Relaxed surfaces of Nb5B6 (Cmmm)

Miller indices refer to the conventional cell with roughly a = 3.2 Å, b = 22.9 Å, c = 3.3 Å. A slab's termination, or an adsorbate's site, needn't be the most stable one. Unless it was free, the lattice is the bulk crystal's, which may come from another functional.

A (010) slab (24 B and 20 Nb atoms), relaxed in HSE06+D4 with the first 28 atoms held:
44
Lattice="0 6.6108 0 -6.3079 -3.3054 0 0 0 24.3541" pbc="T T F"
Nb -3.154 0 6.198
Nb 0 0 6.198
Nb -3.154 3.305 6.198
Nb 0 3.305 6.198
B -4.731 -1.653 6.897
B -4.731 1.653 6.897
B -1.577 1.653 6.897
B -1.577 4.958 6.897
B -3.154 -1.653 7.809
B -3.154 1.653 7.809
B 0 1.653 7.809
B 0 4.958 7.809
Nb -4.731 0 8.753
Nb -1.577 0 8.753
Nb -4.731 3.305 8.753
Nb -1.577 3.305 8.753
B -3.154 -1.653 9.648
B -3.154 1.653 9.648
B 0 1.653 9.648
B 0 4.958 9.648
B -4.731 -1.653 10.607
B -4.731 1.653 10.607
B -1.577 1.653 10.607
B -1.577 4.958 10.607
Nb -3.154 0 11.348
Nb 0 0 11.348
Nb -3.154 3.305 11.348
Nb 0 3.305 11.348
Nb -4.731 -1.653 13.175
Nb -4.731 1.653 13.175
Nb -1.577 1.653 13.175
Nb -1.577 4.958 13.175
B -3.154 0 13.902
B 0 0 13.902
B -3.154 3.305 13.902
B 0 3.305 13.902
B -4.731 0 14.901
B -1.577 0 14.901
B -4.731 3.305 14.901
B -1.577 3.305 14.901
Nb -3.154 -1.653 15.595
Nb -3.154 1.653 15.595
Nb 0 1.653 15.595
Nb 0 4.958 15.595

A (010) slab with H added as an adsorbate (24 B, 1 H and 20 Nb atoms), relaxed in HSE06+D4 with the first 28 atoms held:
45
Lattice="0 6.6108 0 -6.3079 -3.3054 0 0 0 24.3541" pbc="T T F"
Nb -3.154 0 6.198
Nb 0 0 6.198
Nb -3.154 3.305 6.198
Nb 0 3.305 6.198
B -4.731 -1.653 6.897
B -4.731 1.653 6.897
B -1.577 1.653 6.897
B -1.577 4.958 6.897
B -3.154 -1.653 7.809
B -3.154 1.653 7.809
B 0 1.653 7.809
B 0 4.958 7.809
Nb -4.731 0 8.753
Nb -1.577 0 8.753
Nb -4.731 3.305 8.753
Nb -1.577 3.305 8.753
B -3.154 -1.653 9.648
B -3.154 1.653 9.648
B 0 1.653 9.648
B 0 4.958 9.648
B -4.731 -1.653 10.607
B -4.731 1.653 10.607
B -1.577 1.653 10.607
B -1.577 4.958 10.607
Nb -3.154 0 11.348
Nb 0 0 11.348
Nb -3.154 3.305 11.348
Nb 0 3.305 11.348
Nb -4.73 -1.652 13.125
Nb -4.731 1.652 13.149
Nb -1.59 1.653 13.186
Nb -1.565 4.958 13.187
B -3.151 -0.013 13.917
B -0.005 0.013 13.915
B -3.15 3.318 13.915
B -0.004 3.292 13.917
B -4.731 0.014 14.824
B -4.731 3.292 14.818
B -1.578 0 14.926
B -1.576 3.305 14.926
Nb -6.23 1.655 15.597
Nb -3.233 1.655 15.596
Nb -6.14 -1.654 15.676
Nb -3.322 -1.654 15.677
H -4.731 -1.652 17.014
